Relaxed structures: Pnnm FeP2(101) on Pca21 Bi2MoO6(110)

3 cells of FeP2(101) on 1 of Bi2MoO6(110), with [10-1] along [001]; the film is strained by +1.3% and −2.5% in the plane and +0.2% along its normal. The learned potential PET-MAD placed the film on the substrate, for up to three pairs of terminations. DFT then relaxed up to 6 Å on each side of the interface, with the rest of the substrate held and the rest of the film rigid, and the same atoms of each slab alone.

The interface (32 Bi, 60 Fe, 16 Mo, 96 O and 120 P atoms), relaxed in r2SCAN+rVV10:
324
Lattice="5.4732 0 0 0 17.0845 0 0 0 57.6" pbc="T T F"
O 0.697 9.064 6.611
O 3.95 1.252 6.952
O 3.897 10.589 7.118
Bi 2.597 7.65 7.202
Bi 2.861 15.904 7.271
O 0.594 2.971 7.421
O 0.784 16.944 7.658
O 1.363 6.086 7.847
Mo 5.38 1.454 7.92
Mo 5.331 9.983 7.875
O 4.263 14.313 7.909
O 1.613 14.321 8
O 3.959 6.139 8.069
Bi 2.696 4.416 8.582
O 0.618 11.402 8.671
Bi 2.899 12.709 8.777
O 1.978 8.911 8.868
O 4.657 8.853 9.12
O 1.846 1.679 9.339
O 3.302 16.394 9.312
Bi 0.114 15.009 9.447
O 4.658 1.554 9.585
Bi 5.405 6.489 9.667
O 4.232 4.694 10.393
O 1.545 4.79 10.365
O 4.356 13.387 10.449
Mo 2.803 0.761 10.456
O 3.235 7.248 10.511
Mo 2.844 9.025 10.488
O 1.617 13.361 10.535
O 3.429 10.749 10.561
Bi 0.113 11.794 11.297
O 1.579 17.007 11.418
Bi 5.464 3.138 11.471
O 3.255 2.133 11.576
O 1.462 9.11 11.577
O 4.285 16.804 11.937
Bi 2.745 5.552 12.096
O 0.512 6.678 12.183
O 4.203 8.818 12.209
Bi 2.813 14.094 12.295
O 0.602 14.977 12.812
O 4.35 12.475 13.05
O 1.545 3.982 13.055
Mo 0.102 8.211 13.144
O 1.613 12.45 13.125
Mo 0.102 16.736 13.138
O 4.282 3.95 13.15
O 0.512 1.454 13.305
Bi 2.755 2.344 13.879
O 0.602 9.807 13.953
O 2.032 7.604 14.081
Bi 2.813 10.823 14.078
O 2.032 16.649 14.251
O 4.769 7.452 14.534
Bi 0.076 13.278 14.707
O 4.769 16.496 14.704
O 3.339 14.294 14.832
Bi 0.018 4.673 14.907
O 3.249 5.562 15.48
O 1.545 3.067 15.634
Mo 2.839 7.365 15.647
Mo 2.839 15.89 15.641
O 4.282 3.034 15.73
O 1.613 11.626 15.735
O 4.35 11.651 15.661
O 3.339 9.124 15.973
Bi 0.076 10.007 16.49
O 3.249 0.339 16.603
O 1.467 15.283 16.576
Bi 0.018 1.394 16.687
O 1.467 7.279 16.758
O 4.203 15.068 17.212
Bi 2.755 3.869 17.284
O 0.512 4.924 17.368
O 4.203 7.063 17.394
Bi 2.813 12.34 17.48
O 0.602 13.223 17.998
O 1.545 2.228 18.24
O 4.35 10.721 18.236
O 4.282 2.196 18.336
Mo 0.102 6.457 18.33
O 1.613 10.696 18.31
Mo 0.102 14.982 18.324
O 0.512 16.785 18.491
Bi 2.755 0.59 19.064
O 0.602 8.053 19.138
O 2.032 5.85 19.267
Bi 2.813 9.069 19.263
O 2.032 14.895 19.437
O 4.769 5.697 19.719
Bi 0.076 11.524 19.893
O 4.769 14.742 19.889
O 3.339 12.54 20.018
Bi 0.018 2.919 20.092
O 3.249 3.808 20.666
O 1.545 1.313 20.82
Mo 2.839 5.611 20.832
O 4.35 9.897 20.846
Mo 2.839 14.135 20.826
O 4.282 1.28 20.916
O 1.613 9.872 20.921
O 3.339 7.37 21.159
Bi 0.038 8.249 21.672
O 1.465 13.55 21.777
O 3.29 15.652 21.764
Bi 0.027 16.752 21.856
O 1.498 5.535 21.963
O 4.213 13.212 22.326
Bi 2.754 2.098 22.502
O 0.554 3.132 22.505
O 4.205 5.324 22.682
Bi 2.802 10.559 22.659
O 0.759 11.568 23.303
O 1.507 0.501 23.483
O 4.288 0.493 23.547
O 1.594 8.971 23.515
O 4.354 8.966 23.458
Mo 0.075 13.258 23.468
Mo 5.416 4.431 23.594
O 0.385 15.039 23.604
Bi 2.861 15.906 24.322
Bi 2.816 7.339 24.485
O 0.767 5.668 24.634
O 4.493 3.463 24.729
O 1.885 2.984 24.896
O 1.964 13.478 24.893
O 4.607 13.01 24.994
Bi 0.136 9.632 25.204
Bi 0.128 0.97 25.291
O 3.106 10.795 25.47
O 1.419 8.015 25.968
O 4.27 8.046 25.955
Mo 2.923 12.471 26.017
O 4.354 16.336 25.983
O 1.572 16.536 25.951
O 3.346 5.333 26.166
Mo 2.698 3.653 26.343
Bi 0.037 6.479 26.739
Bi 0.308 14.962 26.841
O 1.445 12.194 27.23
O 3.643 2.454 27.275
O 1.335 3.928 27.444
O 3.69 13.36 27.402
P 4.377 10.764 28.918
P 1.585 12.058 28.874
P 1.612 0.685 29.078
P 1.683 6.475 29.058
P 4.337 16.555 29.051
P 4.38 5.149 29.233
Fe 3.602 1.529 29.291
Fe 0.926 4.368 29.345
Fe 3.631 12.873 29.325
Fe 0.844 10.078 29.438
Fe 0.825 15.815 29.379
Fe 3.631 7.118 29.469
P 0.146 7.996 29.631
P 2.878 9.296 29.571
P 2.845 14.981 29.582
P 0.17 2.273 29.653
P 0.175 13.628 29.705
P 2.915 3.589 29.809
P 2.914 0.768 31.306
P 0.198 10.816 31.313
P 2.948 12.144 31.284
P 0.165 16.501 31.348
P 0.199 5.141 31.356
P 2.93 6.478 31.392
Fe 4.946 1.533 31.695
Fe 2.202 4.357 31.746
Fe 4.999 7.216 31.745
Fe 2.256 10.059 31.725
Fe 4.973 12.921 31.711
Fe 2.236 15.767 31.694
P 1.502 2.279 32.144
P 4.252 3.62 32.15
P 4.263 9.316 32.13
P 1.532 13.651 32.114
P 4.244 14.985 32.14
P 1.525 8.001 32.155
P 4.228 0.768 33.703
P 1.494 5.132 33.73
P 4.234 6.476 33.701
P 1.496 10.812 33.676
P 4.228 12.157 33.689
P 1.498 16.504 33.692
Fe 0.782 1.525 34.108
Fe 3.522 4.368 34.108
Fe 0.782 7.22 34.108
Fe 3.522 10.063 34.108
Fe 0.782 12.914 34.108
Fe 3.522 15.758 34.108
P 2.813 2.27 34.516
P 0.079 3.624 34.515
P 2.813 7.965 34.516
P 0.079 9.319 34.515
P 2.813 13.659 34.516
P 0.079 15.014 34.515
P 0.028 0.774 36.08
P 2.769 5.12 36.081
P 0.028 6.469 36.08
P 2.769 10.815 36.081
P 0.028 12.163 36.08
P 2.769 16.509 36.081
Fe 2.057 1.525 36.488
Fe 4.797 4.368 36.488
Fe 2.057 7.22 36.488
Fe 4.797 10.063 36.488
Fe 2.057 12.914 36.488
Fe 4.797 15.758 36.488
P 4.088 2.27 36.896
P 1.354 3.624 36.895
P 4.088 7.965 36.896
P 1.354 9.319 36.895
P 4.088 13.659 36.896
P 1.354 15.014 36.895
P 1.303 0.774 38.459
P 4.045 5.12 38.461
P 1.303 6.469 38.459
P 4.045 10.815 38.461
P 1.303 12.163 38.459
P 4.045 16.509 38.461
Fe 3.333 1.525 38.868
Fe 0.599 4.368 38.868
Fe 3.333 7.22 38.868
Fe 0.599 10.063 38.868
Fe 3.333 12.914 38.868
Fe 0.599 15.758 38.868
P 5.363 2.27 39.276
P 2.629 3.624 39.275
P 5.363 7.965 39.276
P 2.629 9.319 39.275
P 5.363 13.659 39.276
P 2.629 15.014 39.275
P 2.578 0.774 40.839
P 5.32 5.12 40.841
P 2.578 6.469 40.839
P 5.32 10.815 40.841
P 2.578 12.163 40.839
P 5.32 16.509 40.841
Fe 4.608 1.525 41.248
Fe 1.874 4.368 41.248
Fe 4.608 7.22 41.248
Fe 1.874 10.063 41.248
Fe 4.608 12.914 41.248
Fe 1.874 15.758 41.248
P 1.165 2.27 41.656
P 3.905 3.624 41.655
P 1.165 7.965 41.656
P 3.905 9.319 41.655
P 1.165 13.659 41.656
P 3.905 15.014 41.655
P 3.853 0.774 43.219
P 1.122 5.12 43.221
P 3.853 6.469 43.219
P 1.122 10.815 43.221
P 3.853 12.163 43.219
P 1.122 16.509 43.221
Fe 0.41 1.525 43.628
Fe 3.15 4.368 43.628
Fe 0.41 7.22 43.628
Fe 3.15 10.063 43.628
Fe 0.41 12.914 43.628
Fe 3.15 15.758 43.628
P 2.441 2.27 44.036
P 5.18 3.624 44.035
P 2.441 7.965 44.036
P 5.18 9.319 44.035
P 2.441 13.659 44.036
P 5.18 15.014 44.035
P 5.128 0.774 45.599
P 2.397 5.12 45.601
P 5.128 6.469 45.599
P 2.397 10.815 45.601
P 5.128 12.163 45.599
P 2.397 16.509 45.601
Fe 1.685 1.525 46.008
Fe 4.425 4.368 46.007
Fe 1.685 7.22 46.008
Fe 4.425 10.063 46.007
Fe 1.685 12.914 46.008
Fe 4.425 15.758 46.007
P 3.716 2.27 46.416
P 0.982 3.624 46.415
P 3.716 7.965 46.416
P 0.982 9.319 46.415
P 3.716 13.659 46.416
P 0.982 15.014 46.415
P 0.961 0.756 47.973
P 3.701 5.138 47.974
P 0.961 6.451 47.973
P 3.701 10.833 47.974
P 0.961 12.146 47.973
P 3.701 16.528 47.974
Fe 2.968 1.515 48.359
Fe 0.234 4.379 48.358
Fe 2.968 7.21 48.359
Fe 0.234 10.074 48.358
Fe 2.968 12.905 48.359
Fe 0.234 15.769 48.358
P 5.015 2.269 48.768
P 2.28 3.627 48.77
P 5.015 7.964 48.768
P 2.28 9.322 48.77
P 5.015 13.659 48.768
P 2.28 15.017 48.77
P 2.329 0.743 50.535
P 5.067 5.156 50.535
P 2.329 6.438 50.535
P 5.067 10.85 50.535
P 2.329 12.133 50.535
P 5.067 16.545 50.535
Fe 4.344 1.584 50.668
Fe 1.607 4.315 50.67
Fe 4.344 7.279 50.668
Fe 1.607 10.01 50.67
Fe 4.344 12.974 50.668
Fe 1.607 15.705 50.67
P 0.848 2.321 51.027
P 3.581 3.581 51.028
P 0.848 8.016 51.027
P 3.581 9.276 51.028
P 0.848 13.711 51.027
P 3.581 14.971 51.028

The strained slab of Pnnm FeP2(101) alone (60 Fe and 120 P atoms), relaxed in r2SCAN+rVV10:
180
Lattice="5.4732 0 0 0 17.0845 0 0 0 35.84" pbc="T T F"
P 1.582 0.748 6.907
P 4.319 5.19 6.907
P 1.582 6.443 6.907
P 4.32 10.885 6.907
P 1.582 12.137 6.907
P 4.32 16.58 6.907
Fe 3.56 1.48 7.271
Fe 0.824 4.457 7.271
Fe 3.56 7.175 7.271
Fe 0.824 10.152 7.271
Fe 3.56 12.87 7.271
Fe 0.824 15.847 7.271
P 0.107 2.316 7.479
P 2.845 3.622 7.48
P 0.108 8.011 7.479
P 2.845 9.317 7.48
P 0.107 13.705 7.479
P 2.845 15.011 7.48
P 2.902 0.781 9.198
P 0.166 5.157 9.198
P 2.902 6.476 9.198
P 0.166 10.851 9.198
P 2.902 12.17 9.198
P 0.166 16.546 9.198
Fe 4.951 1.558 9.585
Fe 2.215 4.379 9.585
Fe 4.951 7.253 9.585
Fe 2.215 10.073 9.585
Fe 4.95 12.948 9.585
Fe 2.215 15.768 9.585
P 1.495 2.299 10.002
P 4.233 3.638 10.001
P 1.496 7.993 10.002
P 4.233 9.333 10.001
P 1.495 13.688 10.002
P 4.233 15.028 10.001
P 4.206 0.796 11.558
P 1.471 5.14 11.559
P 4.206 6.491 11.558
P 1.471 10.835 11.559
P 4.206 12.186 11.558
P 1.471 16.53 11.559
Fe 0.758 1.546 11.974
Fe 3.498 4.389 11.973
Fe 0.758 7.241 11.974
Fe 3.498 10.084 11.973
Fe 0.758 12.936 11.974
Fe 3.498 15.779 11.973
P 2.789 2.291 12.382
P 0.055 3.645 12.381
P 2.789 7.986 12.382
P 0.055 9.34 12.381
P 2.789 13.681 12.382
P 0.055 15.035 12.381
P 0.004 0.795 13.945
P 2.745 5.141 13.947
P 0.004 6.49 13.945
P 2.745 10.836 13.947
P 0.004 12.185 13.945
P 2.745 16.531 13.947
Fe 2.033 1.546 14.354
Fe 4.773 4.389 14.353
Fe 2.033 7.241 14.354
Fe 4.773 10.084 14.353
Fe 2.033 12.936 14.354
Fe 4.773 15.779 14.353
P 4.064 2.291 14.761
P 1.33 3.645 14.761
P 4.064 7.986 14.761
P 1.33 9.34 14.761
P 4.064 13.681 14.761
P 1.33 15.035 14.761
P 1.279 0.795 16.325
P 4.021 5.141 16.327
P 1.279 6.49 16.325
P 4.021 10.836 16.327
P 1.279 12.185 16.325
P 4.021 16.531 16.327
Fe 3.309 1.546 16.734
Fe 0.575 4.389 16.733
Fe 3.309 7.241 16.734
Fe 0.575 10.084 16.733
Fe 3.309 12.936 16.734
Fe 0.575 15.779 16.733
P 5.339 2.291 17.142
P 2.606 3.645 17.141
P 5.339 7.986 17.142
P 2.606 9.34 17.141
P 5.339 13.681 17.142
P 2.606 15.035 17.141
P 2.554 0.795 18.705
P 5.296 5.141 18.707
P 2.554 6.49 18.705
P 5.296 10.836 18.707
P 2.554 12.185 18.705
P 5.296 16.531 18.707
Fe 4.584 1.546 19.114
Fe 1.851 4.389 19.113
Fe 4.584 7.241 19.114
Fe 1.851 10.084 19.113
Fe 4.584 12.936 19.114
Fe 1.851 15.779 19.113
P 1.141 2.291 19.521
P 3.881 3.645 19.521
P 1.141 7.986 19.521
P 3.881 9.34 19.521
P 1.141 13.681 19.521
P 3.881 15.035 19.521
P 3.829 0.795 21.085
P 1.098 5.141 21.087
P 3.829 6.49 21.085
P 1.098 10.836 21.087
P 3.829 12.185 21.085
P 1.098 16.531 21.087
Fe 0.386 1.546 21.494
Fe 3.126 4.389 21.493
Fe 0.386 7.241 21.494
Fe 3.126 10.084 21.493
Fe 0.386 12.936 21.494
Fe 3.126 15.779 21.493
P 2.417 2.291 21.901
P 5.156 3.645 21.901
P 2.417 7.986 21.901
P 5.156 9.34 21.901
P 2.417 13.681 21.901
P 5.156 15.035 21.901
P 5.105 0.795 23.465
P 2.373 5.141 23.466
P 5.105 6.49 23.465
P 2.373 10.836 23.466
P 5.105 12.185 23.465
P 2.373 16.531 23.466
Fe 1.661 1.546 23.874
Fe 4.401 4.389 23.873
Fe 1.661 7.241 23.874
Fe 4.401 10.084 23.873
Fe 1.661 12.936 23.874
Fe 4.401 15.779 23.873
P 3.692 2.291 24.281
P 0.958 3.645 24.28
P 3.692 7.986 24.281
P 0.958 9.34 24.28
P 3.692 13.681 24.281
P 0.958 15.035 24.28
P 0.937 0.777 25.839
P 3.677 5.16 25.84
P 0.937 6.472 25.839
P 3.677 10.854 25.84
P 0.937 12.167 25.839
P 3.677 16.549 25.84
Fe 2.944 1.537 26.225
Fe 0.21 4.4 26.223
Fe 2.944 7.231 26.225
Fe 0.21 10.095 26.223
Fe 2.944 12.926 26.225
Fe 0.21 15.79 26.223
P 4.991 2.29 26.634
P 2.257 3.649 26.636
P 4.991 7.985 26.634
P 2.257 9.344 26.636
P 4.991 13.68 26.634
P 2.257 15.039 26.636
P 2.305 0.764 28.4
P 5.043 5.177 28.401
P 2.305 6.459 28.4
P 5.043 10.872 28.401
P 2.305 12.154 28.4
P 5.043 16.567 28.401
Fe 4.32 1.605 28.534
Fe 1.583 4.336 28.536
Fe 4.32 7.3 28.534
Fe 1.583 10.031 28.536
Fe 4.32 12.995 28.534
Fe 1.583 15.726 28.536
P 0.824 2.343 28.892
P 3.558 3.603 28.894
P 0.824 8.037 28.892
P 3.558 9.297 28.894
P 0.824 13.732 28.892
P 3.558 14.992 28.894

The interface (32 Bi, 60 Fe, 16 Mo, 96 O and 120 P atoms), relaxed in r2SCAN+rVV10:
324
Lattice="5.4732 0 0 0 17.0845 0 0 0 57.6" pbc="T T F"
O 1.805 2.873 6.51
O 1.333 10.657 6.782
O 4.07 1.402 7.018
Bi 0.335 16.858 7.118
Bi 0.067 8.243 7.314
O 3.534 12.231 7.428
Mo 2.729 2.27 7.808
O 3.454 9.214 7.84
Mo 2.614 10.861 7.933
O 1.478 6.676 7.974
O 1.589 15.297 8.021
O 4.325 6.662 8.076
O 4.453 15.603 8.082
O 1.447 1.08 8.547
O 3.134 3.727 8.75
Bi 0.144 13.782 8.751
Bi 0.145 5.052 8.856
O 0.622 8.838 9.292
O 1.664 11.3 9.432
Bi 2.816 7.371 9.492
O 4.088 1.37 9.636
O 4.311 10.909 9.693
Bi 2.829 15.921 9.738
O 0.656 3.071 10.469
O 1.565 5.706 10.482
O 1.555 14.162 10.507
O 4.313 14.228 10.46
O 0.536 16.68 10.454
Mo 0.053 1.351 10.636
O 4.324 5.653 10.577
Mo 0.134 10.173 10.579
Bi 2.773 4.098 11.323
Bi 2.791 12.569 11.541
O 2.004 9.34 11.564
O 0.561 11.595 11.639
O 2.045 1.321 11.726
O 4.746 9.188 11.79
O 4.786 1.287 12.245
Bi 0.076 15.032 12.175
O 3.339 16.048 12.299
Bi 0.018 6.427 12.373
O 3.249 7.316 12.947
Mo 2.839 0.559 13.108
O 1.545 4.821 13.102
Mo 2.839 9.119 13.114
O 4.35 13.405 13.128
O 4.282 4.788 13.198
O 1.613 13.38 13.202
O 3.339 10.878 13.44
Bi 0.076 11.761 13.957
O 1.467 17.037 14.044
O 3.249 2.093 14.07
Bi 0.018 3.148 14.154
O 1.467 9.033 14.225
O 4.203 16.822 14.68
Bi 2.755 5.623 14.751
O 0.512 6.678 14.835
O 4.203 8.818 14.861
Bi 2.813 14.094 14.948
O 0.602 14.977 15.465
O 1.545 3.982 15.707
O 4.35 12.475 15.703
O 4.282 3.95 15.803
Mo 0.102 8.211 15.797
O 1.613 12.45 15.777
Mo 0.102 16.736 15.791
O 0.512 1.454 15.958
Bi 2.755 2.344 16.531
O 0.602 9.807 16.606
O 2.032 7.604 16.734
Bi 2.813 10.823 16.73
O 2.032 16.649 16.904
O 4.769 7.452 17.186
Bi 0.076 13.278 17.36
O 4.769 16.496 17.356
O 3.339 14.294 17.485
Bi 0.018 4.673 17.559
O 3.249 5.562 18.133
O 1.545 3.067 18.287
Mo 2.839 7.365 18.3
O 4.35 11.651 18.313
Mo 2.839 15.89 18.294
O 4.282 3.034 18.383
O 1.613 11.626 18.388
O 3.339 9.124 18.626
Bi 0.076 10.007 19.143
O 1.467 15.283 19.229
O 3.249 0.339 19.255
Bi 0.018 1.394 19.34
O 1.467 7.279 19.411
Bi 2.755 3.869 19.937
O 4.203 15.068 19.865
O 0.512 4.924 20.021
O 4.203 7.063 20.047
Bi 2.813 12.34 20.133
O 0.602 13.223 20.65
O 1.545 2.228 20.893
O 4.35 10.721 20.888
O 4.282 2.196 20.989
Mo 0.102 6.457 20.983
O 1.613 10.696 20.963
Mo 0.102 14.982 20.977
O 0.512 16.785 21.143
Bi 2.73 0.581 21.72
O 0.692 7.991 21.779
Bi 2.839 9.141 21.938
O 1.941 5.589 22.059
O 2.003 14.908 22.264
O 4.713 5.718 22.352
O 3.319 12.5 22.477
O 4.749 14.739 22.522
Bi 0.047 11.563 22.562
Bi 0.035 2.874 22.747
O 1.587 1.321 23.511
Mo 2.904 5.619 23.532
Mo 2.846 13.948 23.502
O 4.3 1.27 23.592
O 3.5 3.881 23.609
O 1.62 9.932 23.642
O 4.342 9.952 23.592
O 3.203 7.401 23.679
Bi 0.138 8.249 24.402
O 1.536 13.208 24.384
Bi 0.054 16.72 24.595
O 3.364 15.264 24.713
O 1.648 5.47 24.845
O 4.371 12.736 24.756
O 4.552 5.911 25.227
Bi 2.878 1.953 25.251
O 0.375 3.113 25.416
Bi 2.861 10.388 25.404
O 1.547 0.37 26.031
O 4.288 8.802 26.031
O 4.184 0.358 26.107
Mo 0.17 4.745 26.065
O 1.618 8.698 26.09
Mo 5.386 13.146 26.195
O 0.576 14.826 26.241
O 0.99 11.856 26.674
Bi 2.767 15.9 26.808
Bi 3.038 7.237 26.879
O 4.251 4.314 27.343
O 1.083 5.357 27.481
O 4.185 13.184 27.499
P 4.42 4.122 28.964
P 1.743 2.833 29.124
P 4.46 9.832 29.118
P 1.699 8.582 29.243
P 4.532 15.598 29.162
P 1.744 14.264 29.317
Fe 1.014 4.892 29.432
Fe 3.765 13.51 29.425
Fe 3.704 2.109 29.525
Fe 3.672 7.84 29.499
Fe 0.962 10.587 29.521
Fe 1.004 16.235 29.595
P 2.998 0.021 29.75
P 0.273 1.315 29.735
P 0.21 7.007 29.697
P 3.008 11.371 29.738
P 3.03 5.682 29.814
P 0.283 12.68 29.857
P 3.067 2.848 31.432
P 0.336 4.186 31.406
P 3.057 8.547 31.473
P 0.318 9.878 31.455
P 3.069 14.247 31.459
P 0.324 15.575 31.507
Fe 5.122 2.09 31.839
Fe 2.369 4.95 31.825
Fe 5.112 7.786 31.826
Fe 5.08 13.467 31.845
Fe 2.364 10.647 31.853
Fe 2.395 16.331 31.864
P 4.398 5.689 32.236
P 4.399 0.014 32.278
P 1.663 1.337 32.258
P 1.652 7.027 32.261
P 4.378 11.386 32.259
P 1.653 12.725 32.264
P 4.371 2.841 33.805
P 1.628 4.186 33.809
P 4.371 8.532 33.816
P 1.628 9.882 33.819
P 4.368 14.234 33.838
P 1.633 15.581 33.819
Fe 0.923 2.088 34.23
Fe 3.656 4.94 34.23
Fe 0.923 7.783 34.23
Fe 3.656 10.634 34.23
Fe 0.923 13.478 34.23
Fe 3.656 16.329 34.23
P 2.953 1.344 34.637
P 0.213 5.685 34.638
P 2.953 7.039 34.637
P 0.213 11.38 34.638
P 2.953 12.733 34.637
P 0.213 17.074 34.638
P 0.17 2.84 36.203
P 2.901 4.189 36.201
P 0.17 8.535 36.203
P 2.901 9.883 36.201
P 0.17 14.23 36.203
P 2.901 15.578 36.201
Fe 2.198 2.088 36.609
Fe 4.931 4.94 36.61
Fe 2.198 7.783 36.609
Fe 4.931 10.634 36.61
Fe 2.198 13.478 36.609
Fe 4.931 16.329 36.61
P 4.228 1.344 37.017
P 1.489 5.685 37.018
P 4.228 7.039 37.017
P 1.489 11.38 37.018
P 4.228 12.733 37.017
P 1.489 17.074 37.018
P 1.445 2.84 38.583
P 4.177 4.189 38.581
P 1.445 8.535 38.583
P 4.177 9.883 38.581
P 1.445 14.23 38.583
P 4.177 15.578 38.581
Fe 3.473 2.088 38.989
Fe 0.733 4.94 38.99
Fe 3.473 7.783 38.989
Fe 0.733 10.634 38.99
Fe 3.473 13.478 38.989
Fe 0.733 16.329 38.99
P 0.03 1.344 39.397
P 2.764 5.685 39.398
P 0.03 7.039 39.397
P 2.764 11.38 39.398
P 0.03 12.733 39.397
P 2.764 17.074 39.398
P 2.72 2.84 40.963
P 5.452 4.189 40.961
P 2.72 8.535 40.963
P 5.452 9.883 40.961
P 2.72 14.23 40.963
P 5.452 15.578 40.961
Fe 4.748 2.088 41.369
Fe 2.009 4.94 41.37
Fe 4.748 7.783 41.369
Fe 2.009 10.634 41.37
Fe 4.748 13.478 41.369
Fe 2.009 16.329 41.37
P 1.305 1.344 41.777
P 4.039 5.685 41.778
P 1.305 7.039 41.777
P 4.039 11.38 41.778
P 1.305 12.733 41.777
P 4.039 17.074 41.778
P 3.996 2.84 43.343
P 1.254 4.189 43.341
P 3.996 8.535 43.343
P 1.254 9.883 43.341
P 3.996 14.23 43.343
P 1.254 15.578 43.341
Fe 0.55 2.088 43.749
Fe 3.284 4.94 43.75
Fe 0.55 7.783 43.749
Fe 3.284 10.634 43.75
Fe 0.55 13.478 43.749
Fe 3.284 16.329 43.75
P 2.581 1.344 44.157
P 5.314 5.685 44.157
P 2.581 7.039 44.157
P 5.314 11.38 44.157
P 2.581 12.733 44.157
P 5.314 17.074 44.157
P 5.271 2.84 45.723
P 2.529 4.189 45.721
P 5.271 8.535 45.723
P 2.529 9.883 45.721
P 5.271 14.23 45.723
P 2.529 15.578 45.721
Fe 1.826 2.088 46.129
Fe 4.559 4.94 46.13
Fe 1.826 7.783 46.129
Fe 4.559 10.634 46.13
Fe 1.826 13.478 46.129
Fe 4.559 16.329 46.13
P 3.856 1.344 46.537
P 1.116 5.685 46.537
P 3.856 7.039 46.537
P 1.116 11.38 46.537
P 3.856 12.733 46.537
P 1.116 17.074 46.537
P 1.101 2.858 48.096
P 3.834 4.171 48.095
P 1.101 8.553 48.096
P 3.834 9.866 48.095
P 1.101 14.248 48.096
P 3.834 15.56 48.095
Fe 3.108 2.099 48.48
Fe 0.369 4.93 48.481
Fe 3.108 7.794 48.48
Fe 0.369 10.625 48.481
Fe 3.108 13.489 48.48
Fe 0.369 16.32 48.481
P 5.154 1.347 48.892
P 2.416 5.684 48.89
P 5.154 7.042 48.892
P 2.416 11.379 48.89
P 5.154 12.737 48.892
P 2.416 17.073 48.89
P 2.468 2.876 50.657
P 5.203 4.158 50.656
P 2.468 8.57 50.657
P 5.203 9.853 50.656
P 2.468 14.265 50.657
P 5.203 15.547 50.656
Fe 4.481 2.035 50.792
Fe 1.744 4.999 50.79
Fe 4.481 7.73 50.792
Fe 1.744 10.694 50.79
Fe 4.481 13.425 50.792
Fe 1.744 16.389 50.79
P 3.722 0.041 51.148
P 3.722 5.736 51.148
P 3.722 11.431 51.148
P 0.982 1.301 51.15
P 0.982 6.996 51.15
P 0.982 12.691 51.15
